Relaxed point defects in CdZnTe2 (P-4m2)

Each is one defect in a periodic cell, named by the atoms that it adds and removes. Nearby atoms may have rearranged, and its site needn't be the most stable one. Unless it was free, the lattice is the bulk crystal's, which may come from another functional.

One interstitial H atom (Cd12HTe24Zn12, charge +1), loosely relaxed in r2SCAN+rVV10:
49
Lattice="-4.4362 -8.8724 -6.3464 4.4362 -8.8724 6.3464 -8.8724 4.4362 6.3464" pbc="T T T"
H -3.474 -6.702 -3.847
Zn -6.847 -6.659 -3.079
Te -2.249 -13.306 -1.741
Te -6.656 -8.885 -1.706
Te -2.215 -8.912 -1.679
Te -6.652 -4.427 -1.711
Te -2.212 -4.4 -1.679
Cd -4.459 -8.85 0.03
Cd -8.866 -4.475 0.006
Cd -4.455 -4.464 0.028
Te -0.395 -15.536 1.47
Te -4.445 -11.089 1.71
Te -0.014 -11.102 1.735
Te -8.847 -6.667 1.722
Te -4.428 -6.655 1.741
Te 0 -6.655 1.72
Te -8.77 -2.217 1.679
Te -4.406 -2.225 1.709
Te 0.011 -2.21 1.737
Zn -11.058 -6.665 3.14
Zn -6.66 -11.088 3.161
Zn -2.247 -11.084 3.17
Zn -2.207 -6.654 3.182
Zn -6.641 -6.646 3.187
Zn -6.584 -2.22 3.195
Zn -2.216 -2.227 3.18
Zn -10.564 -2.22 3.524
Te -6.625 -13.305 4.618
Te -6.626 -8.877 4.621
Te -2.22 -8.877 4.622
Te 2.178 -8.884 4.598
Te -6.65 -4.436 4.639
Te -2.22 -4.437 4.627
Te -6.644 -0.002 4.638
Cd -8.868 -8.739 6.238
Cd -8.877 4.289 6.226
Cd -0.017 -8.889 6.344
Cd -4.423 -8.833 6.343
Cd -4.429 -4.428 6.344
Cd -0.015 -4.422 6.342
Cd -8.84 -4.444 6.379
Cd -8.834 0.008 6.377
Cd -4.434 -0.013 6.36
Te -0.071 -6.656 8.038
Te -4.438 -6.643 8.063
Te -4.436 -2.224 8.069
Zn -6.646 -6.652 9.479
Zn -2.245 -6.664 9.535
Zn -6.65 -2.221 9.503

One interstitial H atom (Cd24HTe48Zn24, charge -1), loosely relaxed in r2SCAN+rVV10:
97
Lattice="0 8.8724 12.6928 8.8724 -13.3086 0 8.8724 13.3086 0" pbc="T T T"
Cd 8.958 -8.887 0.071
Cd 4.323 4.415 0.079
H 11.094 -8.841 1.343
Te 8.764 -11.152 1.724
Te 8.845 -6.61 1.731
Te 4.419 -2.243 1.716
Te 8.864 -2.213 1.701
Te 13.307 -2.206 1.702
Te 4.532 2.145 1.722
Te 8.884 2.234 1.704
Te 13.29 2.233 1.708
Te 13.293 6.649 1.704
Te 4.448 6.692 1.734
Te 8.868 6.653 1.698
Te 8.88 11.071 1.721
Zn 2.215 3.277 2.397
Zn 6.634 -6.631 3.167
Zn 11.086 -6.578 3.197
Zn 6.642 -2.196 3.16
Zn 11.087 -2.167 3.157
Zn 6.699 2.21 3.2
Zn 11.086 2.242 3.165
Zn 15.471 2.205 3.213
Zn 6.66 6.687 3.164
Zn 11.075 6.67 3.166
Zn 6.656 11.112 3.161
Zn 11.089 11.173 3.253
Te 2.209 0.153 4.466
Te 6.632 -4.418 4.631
Te 11.083 -4.355 4.64
Te 11.091 0.033 4.636
Te 6.65 4.458 4.617
Te 11.083 4.455 4.63
Te 15.52 4.453 4.624
Te 6.662 8.894 4.636
Te 11.084 8.883 4.624
Te 6.644 -0.008 4.655
Te 15.538 -0.014 4.66
Te 2.214 4.553 4.689
Cd 8.856 -4.438 6.334
Cd 4.311 -0.035 6.26
Cd 8.856 4.448 6.336
Cd 13.312 4.456 6.338
Cd 4.438 8.871 6.337
Cd 9 13.266 6.263
Cd 8.87 -0.012 6.352
Cd 13.311 -0.012 6.357
Cd 4.457 4.422 6.357
Cd 17.72 4.416 6.363
Cd 8.879 8.895 6.356
Cd 13.29 8.891 6.355
Te 4.422 2.186 8.032
Te 8.849 2.227 8.043
Te 13.313 2.23 8.045
Te 8.862 15.48 8.033
Te 8.85 -6.649 8.058
Te 8.856 -2.228 8.061
Te 4.418 6.656 8.057
Te 8.853 6.663 8.057
Te 13.287 6.665 8.063
Te 4.437 11.08 8.065
Te 8.869 11.11 8.068
Te 13.3 11.11 8.063
Zn 6.638 -2.187 9.528
Zn 11.08 -2.206 9.495
Zn 6.622 2.197 9.501
Zn 11.083 2.239 9.472
Zn 2.194 6.664 9.517
Zn 6.635 6.67 9.51
Zn 11.064 6.661 9.519
Zn 15.503 6.663 9.516
Zn 6.654 11.132 9.526
Zn 11.086 11.106 9.516
Zn 6.661 15.494 9.514
Zn 11.074 15.532 9.485
Te 11.08 0.019 10.896
Te 6.629 4.437 10.946
Te 6.708 0.018 10.992
Te 2.207 4.437 10.958
Te 11.076 4.44 10.968
Te 15.524 4.431 10.953
Te 2.213 8.884 10.968
Te 6.65 8.886 10.959
Te 11.083 8.881 10.973
Te 15.522 8.882 10.965
Te 6.577 13.323 11.006
Te 11.087 13.325 10.975
Cd 4.423 4.43 12.675
Cd 8.842 4.44 12.67
Cd 13.308 4.44 12.674
Cd 4.435 8.834 12.679
Cd 8.859 8.882 12.684
Cd 13.31 8.887 12.685
Cd 8.838 13.313 12.657
Cd 13.336 13.313 12.661
Cd 8.86 17.751 12.68
Cd 8.87 22.148 12.687

One interstitial H atom (Cd24HTe48Zn24, atomic moments summing to 0.6 μB), loosely relaxed in r2SCAN+rVV10:
97
Lattice="0 8.8724 12.6928 8.8724 -13.3086 0 8.8724 13.3086 0" pbc="T T T"
Cd 4.439 -4.436 -0.001
Cd 8.879 -4.44 0.014
Cd 13.311 -4.431 0.004
Cd 4.451 -0.001 0.02
Cd 8.867 -0.006 0.009
Cd 13.297 0 0.003
Cd 4.45 4.44 0.018
Cd 8.861 4.443 0.001
Cd 13.3 4.427 0.002
Cd 8.872 8.88 0.011
Te 8.267 -11.094 1.311
Te 8.876 -6.658 1.732
Te 4.453 -2.223 1.726
Te 8.879 -2.218 1.726
Te 13.307 -2.215 1.723
Te 4.551 2.22 1.719
Te 8.865 2.219 1.71
Te 13.166 2.213 1.723
Te 13.292 6.649 1.715
Te 4.434 6.661 1.721
Te 8.853 6.654 1.717
Te 8.885 11.09 1.739
H 1.115 2.217 2.394
Zn 6.632 -6.657 3.17
Zn 11.1 -6.659 3.186
Zn 6.669 -2.219 3.188
Zn 11.092 -2.222 3.186
Zn 6.714 2.214 3.209
Zn 11.012 2.207 3.213
Zn 15.331 2.216 3.213
Zn 6.641 6.657 3.181
Zn 11.066 6.651 3.17
Zn 6.651 11.102 3.173
Zn 11.12 11.092 3.187
Zn 2.481 2.219 3.322
Te 6.653 -4.445 4.636
Te 11.087 -4.435 4.638
Te 15.525 0.006 4.641
Te 6.669 4.442 4.645
Te 11.072 4.436 4.634
Te 15.524 4.433 4.635
Te 6.65 8.88 4.628
Te 11.081 8.861 4.628
Te 2.271 -0.034 4.683
Te 6.677 -0.006 4.657
Te 11.087 -0.011 4.656
Te 2.257 4.472 4.679
Cd 0.011 4.427 6.343
Cd 13.295 4.42 6.336
Cd 4.435 8.869 6.343
Cd 8.868 8.874 6.346
Cd 13.298 8.858 6.342
Cd 8.891 13.33 6.345
Cd 8.871 -4.445 6.356
Cd 4.477 -0.02 6.398
Cd 8.886 -0.016 6.385
Cd 13.311 -0.008 6.364
Cd 8.88 4.448 6.371
Cd 4.468 4.488 6.377
Te 4.411 2.247 8.044
Te 13.265 6.626 8.039
Te 8.865 -6.665 8.066
Te 8.861 -2.237 8.087
Te 8.881 2.222 8.074
Te 13.311 2.217 8.069
Te 4.445 6.686 8.098
Te 8.865 6.665 8.074
Te 4.424 11.081 8.071
Te 8.852 11.099 8.054
Te 13.292 11.059 8.079
Te 8.861 15.535 8.071
Zn 6.632 -2.231 9.528
Zn 11.084 -2.227 9.527
Zn 11.104 2.219 9.528
Zn 6.631 2.257 9.48
Zn 15.487 6.614 9.469
Zn 2.212 6.659 9.527
Zn 6.662 6.669 9.54
Zn 11.075 6.652 9.53
Zn 6.645 11.095 9.52
Zn 11.06 11.095 9.52
Zn 6.651 15.53 9.527
Zn 11.076 15.537 9.521
Te 6.59 0.043 10.905
Te 15.46 8.812 10.911
Te 11.108 -0.008 10.984
Te 2.215 4.443 10.984
Te 6.662 4.444 10.982
Te 11.092 4.434 10.986
Te 15.526 4.436 10.979
Te 2.231 8.875 10.996
Te 6.655 8.887 10.984
Te 11.076 8.873 10.977
Te 6.647 13.312 10.971
Te 11.077 13.316 10.972
Cd 8.833 0.111 12.579
Cd 17.699 8.751 12.584

N in place of one Te atom (Cd12NTe23Zn12, charge +1), relaxed in r2SCAN+rVV10:
48
Lattice="-4.4362 -8.8724 -6.3464 4.4362 -8.8724 6.3464 -8.8724 4.4362 6.3464" pbc="T T T"
Zn -2.183 -11.197 -3.041
Zn -2.732 -6.647 -3.041
Zn -7.27 -6.64 -2.787
Te -6.672 -8.878 -1.671
Te -2.264 -8.861 -1.697
Te -6.658 -4.398 -1.668
Te -2.278 -4.432 -1.69
Te -1.951 -13.377 -1.495
Cd -9.062 -4.481 -0.206
Cd -4.328 -13.272 -0.065
Cd -4.432 -8.852 0.067
Cd -0.069 -8.878 0.09
Cd -4.435 -4.466 0.078
Cd -0.091 -4.432 0.11
Cd -12.863 -4.035 0.356
Te -9.805 -2.207 1.286
Te 0.049 -11.201 1.73
Te -4.422 -11.108 1.702
Te -8.951 -6.571 1.666
Te -4.379 -2.195 1.724
Te 0.086 -2.108 1.75
Te 0.058 -6.662 1.82
Te -4.408 -6.649 1.781
Zn -6.714 -6.58 3.049
Zn -6.688 -11.095 3.06
Zn -2.201 -11.086 3.118
Zn -2.174 -6.658 3.24
Zn -2.14 -2.218 3.164
Zn 2.206 -10.989 3.285
Zn 2.284 -6.67 3.326
Zn -6.191 -2.203 3.558
Te -6.795 -13.37 4.418
Te -6.768 -8.828 4.42
Te -2.163 -8.916 4.649
Te -6.741 -4.458 4.642
Te -6.772 0.042 4.645
Te -2.182 -4.416 4.652
Te 2.478 -8.832 4.857
Cd -4.551 -8.843 6.084
Cd 0.11 -8.873 6.296
Cd -4.446 -4.473 6.329
Cd -4.517 0.027 6.379
Cd -8.425 -9.264 6.688
N -7.538 -11.079 7.704
Te -4.581 -6.743 7.969
Te -0.117 -6.649 7.997
Te -4.5 -2.235 8.008
Zn -2.379 -6.734 9.362

N in place of one Te atom (Cd12NTe23Zn12, charge +3), relaxed in r2SCAN+rVV10:
48
Lattice="-4.4362 -8.8724 -6.3464 4.4362 -8.8724 6.3464 -8.8724 4.4362 6.3464" pbc="T T T"
Zn -2.736 -6.658 -3.058
Zn -2.205 -11.189 -3.041
Zn -7.25 -6.646 -2.791
Te -6.653 -8.881 -1.677
Te -2.252 -8.854 -1.715
Te -2.28 -4.457 -1.712
Te -6.672 -4.399 -1.65
Te -1.941 -13.366 -1.513
Cd -9.052 -4.582 -0.173
Cd -4.333 -13.26 -0.057
Cd -0.06 -8.871 0.095
Cd -4.433 -8.844 0.059
Cd -4.432 -4.493 0.083
Cd -0.074 -4.432 0.086
Cd -12.925 -4.057 0.379
Te -9.887 -2.21 1.165
Te 0.027 -11.191 1.745
Te -4.419 -11.096 1.717
Te -8.933 -6.62 1.71
Te -4.356 -2.213 1.715
Te 0.091 -2.117 1.735
Te -4.386 -6.668 1.794
Te 0.068 -6.653 1.808
Zn -6.703 -11.088 3.051
Zn -6.678 -6.582 3.081
Zn -2.213 -11.086 3.156
Zn -2.144 -6.647 3.244
Zn -2.126 -2.221 3.151
Zn 2.18 -11.006 3.293
Zn 2.285 -6.666 3.324
Zn -6.166 -2.209 3.544
Te -6.829 -13.342 4.427
Te -6.796 -8.848 4.44
Te -6.734 -4.458 4.649
Te -2.164 -4.412 4.646
Te -6.754 0.043 4.634
Te -2.173 -8.902 4.653
Te 2.468 -8.84 4.828
Cd -4.528 -8.741 6.114
Cd 0.102 -8.881 6.319
Cd -4.43 -4.464 6.306
Cd -4.5 0.018 6.355
Cd -8.482 -9.23 6.727
N -7.549 -11.079 7.674
Te -4.583 -6.699 8.005
Te -0.098 -6.637 7.997
Te -4.504 -2.234 8.002
Zn -2.352 -6.724 9.366

N in place of one Te atom (Cd12NTe23Zn12, atomic moments summing to 0.7 μB), loosely relaxed in r2SCAN+rVV10:
48
Lattice="-4.4362 -8.8724 -6.3464 4.4362 -8.8724 6.3464 -8.8724 4.4362 6.3464" pbc="T T T"
N -4.422 -6.953 -4.322
Zn -6.097 -6.723 -3.375
Zn -2.719 -6.718 -3.416
Zn -2.268 -11.098 -3.223
Te -6.593 -8.853 -1.77
Te -2.267 -8.863 -1.787
Te -6.578 -4.536 -1.794
Te -2.268 -4.512 -1.817
Te -2.262 -13.325 -1.719
Cd -8.842 -8.844 -0.055
Cd -8.819 -4.428 -0.072
Cd -0.048 -4.415 -0.064
Cd -4.427 -8.918 0.007
Cd -0.044 -8.839 -0.035
Cd -4.419 -4.386 -0.008
Cd 0.002 -17.288 0.38
Te -0.035 -2.141 1.64
Te -4.416 -6.655 1.687
Te -8.878 -6.646 1.695
Te 0.008 -6.628 1.713
Te -9.051 -2.262 1.723
Te -4.481 -2.206 1.742
Te -4.42 -11.106 1.753
Te 0.053 -11.054 1.777
Zn -6.643 -6.648 3.133
Zn -6.77 -2.217 3.14
Zn -6.648 -11.141 3.2
Zn -2.202 -11.135 3.221
Zn -2.22 -6.674 3.18
Zn -2.209 -2.229 3.177
Te -6.585 -8.88 4.625
Te -2.2 -4.452 4.638
Te -6.672 -4.439 4.616
Te -6.662 0.003 4.612
Te -2.187 -8.891 4.652
Te -6.745 -13.267 4.758
Te 2.33 -8.823 4.753
Cd -8.857 -8.546 6.152
Cd -4.439 -4.426 6.333
Cd -4.384 -8.895 6.413
Cd 0.023 -8.823 6.386
Cd -0.024 -4.489 6.42
Te -4.406 -2.191 8.04
Te -4.356 -6.629 8.083
Te 0.186 -6.654 8.165
Zn -6.619 -2.265 9.512
Zn -6.539 -6.627 9.61
Zn -2.125 -6.597 9.573

N in place of one Te atom (Cd12NTe23Zn12, charge +2, atomic moments summing to 0.6 μB), relaxed in r2SCAN+rVV10:
48
Lattice="-4.4362 -8.8724 -6.3464 4.4362 -8.8724 6.3464 -8.8724 4.4362 6.3464" pbc="T T T"
Zn -2.742 -6.652 -3.054
Zn -2.196 -11.193 -3.044
Zn -7.268 -6.641 -2.783
Te -6.662 -8.878 -1.674
Te -2.258 -8.857 -1.709
Te -6.669 -4.396 -1.661
Te -2.28 -4.445 -1.705
Te -1.94 -13.371 -1.507
Cd -9.053 -4.547 -0.181
Cd -4.328 -13.268 -0.064
Cd -0.061 -8.869 0.096
Cd -4.436 -8.844 0.062
Cd -4.437 -4.478 0.081
Cd -0.079 -4.435 0.1
Cd -12.894 -4.058 0.374
Te -9.863 -2.211 1.208
Te 0.039 -11.193 1.738
Te -4.422 -11.101 1.702
Te -8.939 -6.609 1.693
Te -4.373 -2.201 1.713
Te 0.083 -2.115 1.746
Te -4.396 -6.658 1.786
Te 0.063 -6.656 1.82
Zn -6.695 -11.093 3.053
Zn -2.209 -11.086 3.132
Zn -6.693 -6.584 3.068
Zn -2.162 -6.65 3.246
Zn -2.145 -2.216 3.158
Zn 2.193 -10.996 3.29
Zn 2.29 -6.668 3.324
Zn -6.178 -2.207 3.55
Te -6.808 -13.354 4.424
Te -6.775 -8.845 4.44
Te -2.168 -8.911 4.648
Te -6.739 -4.459 4.645
Te -2.17 -4.411 4.646
Te -6.762 0.042 4.639
Te 2.477 -8.835 4.841
Cd -4.526 -8.781 6.117
Cd 0.109 -8.873 6.305
Cd -4.433 -4.469 6.314
Cd -4.507 0.018 6.365
Cd -8.458 -9.239 6.717
N -7.552 -11.081 7.682
Te -4.579 -6.713 7.993
Te -0.105 -6.641 7.994
Te -4.499 -2.237 8.005
Zn -2.358 -6.728 9.364

N in place of one Te atom (Cd24NTe47Zn24, charge -1), relaxed in r2SCAN+rVV10:
96
Lattice="0 8.8724 12.6928 8.8724 -13.3086 0 8.8724 13.3086 0" pbc="T T T"
Cd 4.44 -4.447 0.01
Cd 13.309 -4.439 0.013
Cd 8.874 4.442 0.009
Cd 8.875 8.938 0.008
Cd 8.873 -12.837 0.385
Cd 8.878 -9.343 0.39
Te 8.879 -6.773 1.678
Te 8.875 -2.266 1.697
Te 4.422 -2.213 1.707
Te 13.328 -2.207 1.71
Te 4.26 2.21 1.742
Te 8.865 2.214 1.726
Te 4.427 6.636 1.71
Te 13.329 6.635 1.717
Te 8.875 6.69 1.716
Te 8.872 11.205 1.672
N 8.867 -11.092 1.75
Te 13.478 2.22 1.753
Zn 1.631 2.212 2.825
Zn 16.107 2.218 2.834
Zn 6.55 2.209 3.128
Zn 11.174 2.227 3.132
Zn 6.697 -6.698 3.179
Zn 11.068 -6.694 3.181
Zn 6.646 -2.242 3.159
Zn 11.106 -2.224 3.16
Zn 6.644 6.656 3.17
Zn 11.11 6.661 3.17
Zn 6.691 11.113 3.179
Zn 11.054 11.113 3.175
Te 2.151 0.086 4.52
Te 15.588 0.085 4.526
Te 2.157 4.337 4.535
Te 15.585 4.338 4.539
Te 6.665 -4.459 4.621
Te 11.091 -4.449 4.617
Te 6.637 -0.009 4.604
Te 11.105 0.004 4.607
Te 6.629 4.427 4.625
Te 11.115 4.436 4.63
Te 6.654 8.879 4.63
Te 11.095 8.883 4.631
Cd 8.874 -8.848 6.325
Cd 4.359 0.027 6.269
Cd 8.87 -0.013 6.32
Cd 13.381 0.027 6.275
Cd 4.354 4.395 6.304
Cd 8.866 4.416 6.33
Cd 13.388 4.397 6.308
Cd 8.875 8.877 6.348
Cd 8.872 13.285 6.316
Cd 8.88 -4.428 6.352
Cd 4.433 8.877 6.356
Cd 13.32 8.877 6.353
Te 4.427 11.121 8.049
Te 13.321 11.123 8.045
Te 8.871 15.523 8.048
Te 8.874 -6.65 8.074
Te 8.876 -2.211 8.068
Te 4.458 2.193 8.08
Te 8.872 2.199 8.059
Te 13.286 2.194 8.081
Te 4.382 6.637 8.058
Te 8.874 6.642 8.055
Te 13.364 6.64 8.059
Te 8.873 11.093 8.073
Zn 6.629 6.642 9.496
Zn 11.12 6.646 9.501
Zn 6.638 11.096 9.518
Zn 11.111 11.095 9.516
Zn 6.652 15.527 9.515
Zn 11.091 15.526 9.513
Zn 6.657 -2.209 9.568
Zn 11.092 -2.215 9.572
Zn 6.685 2.157 9.571
Zn 11.059 2.153 9.573
Zn 2.183 6.709 9.584
Zn 15.563 6.71 9.585
Te 2.22 4.439 10.979
Te 6.651 4.426 10.968
Te 11.098 4.424 10.968
Te 15.528 4.44 10.981
Te 6.641 8.862 10.969
Te 11.108 8.865 10.969
Te 6.647 13.311 10.989
Te 11.099 13.31 10.987
Te 6.771 -0.04 11.087
Te 10.978 -0.043 11.089
Te 2.108 8.917 11.085
Te 15.637 8.923 11.08
Cd 8.876 4.354 12.689
Cd 4.414 8.906 12.681
Cd 8.876 8.86 12.688
Cd 13.337 8.919 12.687
Cd 4.411 13.26 12.686
Cd 13.339 13.264 12.685
